Relaxed structures: P41212 SiO2(100) on F-43m ZnSe(110)

2 cells of SiO2(100) on 3 of ZnSe(110), with [001] along [1-1-2]; the film is strained by +0.9% and −1.3% in the plane and −0.1% along its normal. The learned potential PET-MAD placed the film on the substrate, for up to three pairs of terminations. DFT then relaxed up to 6 Å on each side of the interface, with the rest of the substrate held and the rest of the film rigid, and the same atoms of each slab alone.

The strained slab of P41212 SiO2(100) alone (64 O and 32 Si atoms), relaxed in r2SCAN+rVV10:
96
Lattice="3.9914 5.6447 0 -7.9828 5.6447 0 0 0 32" pbc="T T F"
O 2.642 6.546 6.82
O -1.346 9.35 6.826
O 1.426 4.063 7.298
O -2.585 6.872 7.314
O -0.034 6.121 7.384
O -4.013 8.957 7.382
Si 1.592 5.743 7.572
Si -1.526 5.764 7.572
Si -5.506 8.596 7.567
Si -2.396 8.551 7.58
O -1.991 4.342 8.045
O -5.975 7.175 8.042
O 1.763 5.73 9.229
O -2.231 8.547 9.237
Si -2.134 3.733 9.564
Si -6.123 6.559 9.559
O -1.118 2.514 9.766
O -5.112 5.335 9.759
O -3.624 3.219 9.858
O -7.614 6.043 9.85
Si -1.15 0.924 10.078
Si -5.142 3.745 10.08
O -1.692 5.002 10.476
O -5.683 7.826 10.475
O 2.45 6.349 11.634
O -1.542 9.175 11.637
Si -1.585 5.511 12.012
Si -5.577 8.333 12.012
O 1.407 3.939 12.209
O -2.584 6.761 12.209
O -0.1 6.04 12.353
O -4.091 8.862 12.353
Si 1.413 5.517 12.548
Si -2.578 8.339 12.548
O -2.032 4.283 12.958
O -6.024 7.106 12.958
O 1.867 5.763 14.075
O -2.124 8.585 14.075
Si -2.109 3.776 14.486
Si -6.101 6.598 14.486
O -1.11 2.526 14.684
O -5.101 5.348 14.684
O -3.595 3.246 14.827
O -7.587 6.068 14.827
Si -1.116 0.947 15.022
Si -5.107 3.77 15.022
O -1.662 5.003 15.432
O -5.654 7.826 15.432
O 2.421 6.348 16.549
O -1.571 9.17 16.549
Si -1.585 5.511 16.959
Si -5.577 8.333 16.959
O 1.407 3.939 17.157
O -2.584 6.761 17.157
O -0.1 6.04 17.301
O -4.091 8.862 17.301
Si 1.413 5.517 17.496
Si -2.578 8.339 17.496
O -2.032 4.283 17.906
O -6.024 7.106 17.906
O 1.867 5.763 19.022
O -2.124 8.585 19.022
Si -2.109 3.776 19.433
Si -6.101 6.598 19.433
O -1.11 2.526 19.632
O -5.101 5.348 19.632
O -3.595 3.246 19.775
O -7.587 6.068 19.775
Si -1.116 0.947 19.97
Si -5.107 3.77 19.97
O -1.662 5.003 20.379
O -5.654 7.826 20.379
O 2.43 6.328 21.51
O -1.561 9.151 21.51
Si -1.597 5.472 21.921
Si -5.588 8.295 21.921
O 1.396 3.909 22.126
O -2.596 6.732 22.126
O -0.108 6.036 22.235
O -4.099 8.858 22.235
Si 1.383 5.484 22.419
Si -2.609 8.306 22.419
O -2.031 4.207 22.809
O -6.022 7.029 22.809
O 1.929 5.803 23.94
O -2.062 8.625 23.94
Si -0.862 1.072 24.385
Si -4.853 3.894 24.385
Si -1.944 3.998 24.459
Si -5.935 6.82 24.459
O -1.017 2.601 24.603
O -5.009 5.423 24.603
O -3.469 3.253 24.71
O -7.461 6.075 24.71
O -1.535 5.213 25.277
O -5.527 8.035 25.277

The interface (64 O, 30 Se, 32 Si and 30 Zn atoms), relaxed in r2SCAN+rVV10:
156
Lattice="3.9914 5.6447 0 -7.9828 5.6447 0 0 0 53.76" pbc="T T F"
Se -3.995 4.356 7.04
Se -0.003 4.356 7.04
Se -3.995 10.001 7.04
Zn -2 3.236 7.673
Zn 1.991 3.236 7.673
Zn -2 8.88 7.673
Zn -3.991 5.633 9.109
Zn 0.001 5.633 9.109
Zn -3.991 11.277 9.109
Se -5.988 7.052 9.21
Se -1.996 7.052 9.21
Se 1.995 7.052 9.21
Zn -1.994 2.833 11.209
Zn 1.997 2.833 11.209
Se -3.991 4.252 11.165
Se 0 4.252 11.165
Zn -1.994 8.478 11.209
Se -3.991 9.897 11.165
Zn 0 0 13.178
Se -1.996 1.411 13.178
Zn -3.991 5.645 13.178
Zn 0 5.645 13.178
Se -5.987 7.056 13.178
Se -1.996 7.056 13.178
Zn -1.996 2.822 15.174
Zn 1.996 2.822 15.174
Se -3.991 4.234 15.174
Se 0 4.234 15.174
Zn -1.996 8.467 15.174
Se -3.991 9.878 15.174
Zn 0 0 17.17
Se -1.996 1.411 17.17
Zn -3.991 5.645 17.17
Zn 0 5.645 17.17
Se -5.987 7.056 17.17
Se -1.996 7.056 17.17
Zn -1.996 2.822 19.166
Zn 1.996 2.822 19.166
Se -3.991 4.234 19.166
Se 0 4.234 19.166
Zn -1.996 8.467 19.166
Se -3.991 9.878 19.166
Zn -3.979 5.691 21.122
Se 1.955 6.961 21.075
Zn -0.027 5.575 21.186
Zn -7.944 5.66 21.188
Se -5.94 7.131 21.233
Se -1.969 7.074 21.194
Zn -2.016 8.891 22.768
Se -0.175 3.965 23.02
Zn 2.119 3.197 23.051
Se -3.897 4.286 23.108
Zn -2.214 2.453 23.212
Se -3.895 10.162 23.325
Zn -4.076 5.684 25.115
Se 1.657 6.629 25.092
Zn -0.191 4.93 25.231
Zn -0.019 1.458 25.293
Se -5.674 7.838 25.583
Se -1.927 6.493 25.975
O -5.318 4.677 26.087
O -0.623 3.222 26.154
Si -5.358 5.046 27.615
Si -0.862 2.976 27.728
Si -2.355 5.614 28.046
Si -6.06 7.843 27.982
O -6.386 6.266 28.065
O -1.433 1.523 28.208
O -3.943 5.642 28.187
O -1.835 4.11 28.303
O 0.642 3.091 28.37
O -1.767 9.39 28.477
O -4.913 8.363 28.979
O -1.671 6.483 29.208
Si 2.388 6.516 29.694
O 3.323 5.203 29.843
O 0.855 6.037 29.958
Si -1.602 9.28 30.068
Si -4.522 9.29 30.269
Si -0.563 6.685 30.365
O -0.404 8.287 30.491
O -1.208 2.052 30.726
O -5.22 5.073 30.682
O -3.027 8.836 30.667
O -5.331 9.078 31.643
O -1.105 6.159 31.782
Si -1.186 2.642 32.231
Si -5.177 5.464 32.231
O -2.184 3.892 32.428
O -6.176 6.715 32.428
O 0.3 3.171 32.572
O -3.691 5.993 32.572
Si 1.813 2.647 32.767
Si -2.178 5.47 32.767
O -1.632 1.414 33.177
O -5.624 4.237 33.177
O -1.724 5.716 34.294
O -5.716 8.539 34.294
Si 2.282 6.551 34.705
Si -1.71 9.374 34.705
O 3.281 5.301 34.903
O -0.71 8.124 34.903
O 0.796 6.022 35.046
O -3.195 8.844 35.046
Si -0.716 6.545 35.241
Si -4.707 9.368 35.241
O -1.263 2.134 35.651
O -5.254 4.957 35.651
O -1.171 6.301 36.768
O -5.162 9.123 36.768
Si -1.186 2.642 37.178
Si -5.177 5.464 37.178
O -2.184 3.892 37.375
O -6.176 6.715 37.375
O 0.3 3.171 37.52
O -3.691 5.993 37.52
Si 1.813 2.647 37.715
Si -2.178 5.47 37.715
O -1.632 1.414 38.125
O -5.624 4.237 38.125
O -1.724 5.716 39.241
O -5.716 8.539 39.241
Si 2.282 6.551 39.652
Si -1.71 9.374 39.652
O 3.281 5.301 39.851
O -0.71 8.124 39.851
O 0.796 6.022 39.994
O -3.195 8.844 39.994
Si -0.716 6.545 40.189
Si -4.707 9.368 40.189
O -1.263 2.134 40.598
O -5.254 4.957 40.598
O -1.174 6.352 41.729
O -5.165 9.175 41.729
Si -1.197 2.771 42.065
Si -5.188 5.593 42.065
O -2.255 3.967 42.17
O -6.246 6.79 42.17
O 0.281 3.288 42.42
O -3.71 6.11 42.42
Si 1.777 2.692 42.648
Si -2.215 5.515 42.648
O -1.649 1.627 43.148
O -5.641 4.449 43.148
O -1.799 5.615 44.181
Si 2.095 6.116 44.173
O -5.79 8.438 44.181
Si -1.897 8.938 44.173
O 3.281 5.149 44.45
O -0.71 7.971 44.45
O 0.7 5.868 44.782
O -3.292 8.691 44.782
Si -0.833 6.429 45.247
Si -4.825 9.251 45.247
O -1.151 6.493 46.723
O -5.143 9.315 46.723

The strained slab of P41212 SiO2(100) alone (64 O and 32 Si atoms), relaxed in r2SCAN+rVV10:
96
Lattice="3.9914 5.6447 0 -7.9828 5.6447 0 0 0 34.56" pbc="T T F"
O -5.185 4.758 6.782
O -1.584 4.245 8.184
Si -5.177 5.09 8.256
O -6.257 6.408 8.677
O -3.792 5.663 9.012
Si -1.236 3.116 9.317
O -1.678 1.555 9.367
O 0.413 3.051 9.433
Si -2.322 5.2 9.35
O -1.698 9.622 9.376
Si -6.335 7.727 9.457
O -1.513 6.437 10.005
O -5.182 8.239 10.371
O -2.034 3.983 10.469
O 3.269 5.16 10.825
Si 2.292 6.453 10.823
Si -1.564 9.382 10.935
O 0.811 5.967 11.205
Si -0.634 6.693 11.34
O -0.453 8.294 11.386
Si -4.516 9.312 11.412
O -2.992 8.878 11.535
O -5.212 5.107 11.725
O -1.106 1.923 11.837
O -1.232 6.228 12.763
O -5.215 9.153 12.845
Si -1.176 2.64 13.29
Si -5.167 5.462 13.29
O -2.175 3.89 13.488
O -6.166 6.712 13.488
O 0.31 3.168 13.632
O -3.682 5.991 13.632
Si 1.823 2.645 13.827
Si -2.169 5.468 13.827
O -1.623 1.412 14.237
O -5.614 4.234 14.237
O -1.714 5.714 15.353
O -5.706 8.537 15.353
Si 2.292 6.549 15.764
Si -1.7 9.371 15.764
O 3.291 5.299 15.963
O -0.7 8.122 15.963
O 0.806 6.02 16.106
O -3.186 8.842 16.106
Si -0.706 6.543 16.301
Si -4.697 9.366 16.301
O -1.253 2.132 16.711
O -5.244 4.955 16.711
O -1.161 6.299 17.828
O -5.152 9.121 17.828
Si -1.176 2.64 18.238
Si -5.167 5.462 18.238
O -2.175 3.89 18.435
O -6.166 6.712 18.435
O 0.31 3.168 18.58
O -3.682 5.991 18.58
Si 1.823 2.645 18.775
Si -2.169 5.468 18.775
O -1.623 1.412 19.185
O -5.614 4.234 19.185
O -1.714 5.714 20.301
O -5.706 8.537 20.301
Si 2.292 6.549 20.712
Si -1.7 9.371 20.712
O 3.291 5.299 20.911
O -0.7 8.122 20.911
O 0.806 6.02 21.054
O -3.186 8.842 21.054
Si -0.706 6.543 21.249
Si -4.697 9.366 21.249
O -1.253 2.132 21.658
O -5.244 4.955 21.658
O -1.164 6.35 22.789
O -5.156 9.173 22.789
Si -1.187 2.768 23.125
Si -5.179 5.591 23.125
O -2.245 3.965 23.23
O -6.237 6.788 23.23
O 0.291 3.285 23.48
O -3.701 6.108 23.48
Si 1.787 2.69 23.708
Si -2.205 5.513 23.708
O -1.639 1.624 24.208
O -5.631 4.447 24.208
O -1.789 5.613 25.241
Si 2.104 6.114 25.233
O -5.78 8.435 25.241
Si -1.887 8.936 25.233
O 3.291 5.146 25.51
O -0.7 7.969 25.51
O 0.71 5.866 25.842
O -3.282 8.688 25.842
Si -0.824 6.427 26.307
Si -4.815 9.249 26.307
O -1.141 6.491 27.782
O -5.133 9.313 27.782
